Relaxed crystal structures

CuZn2GaTe4 (I-42m), relaxed in HSEsol:
{"group": "I-42m", "cell": {"a": 6.044, "c": 11.963}, "sites": [["Cu", "2a", 0, 0, 0], ["Zn", "4d", 0, 0.5, 0.25], ["Ga", "2b", 0, 0, 0.5], ["Te", "8i", 0.2468, 0.2468, 0.1228]]}
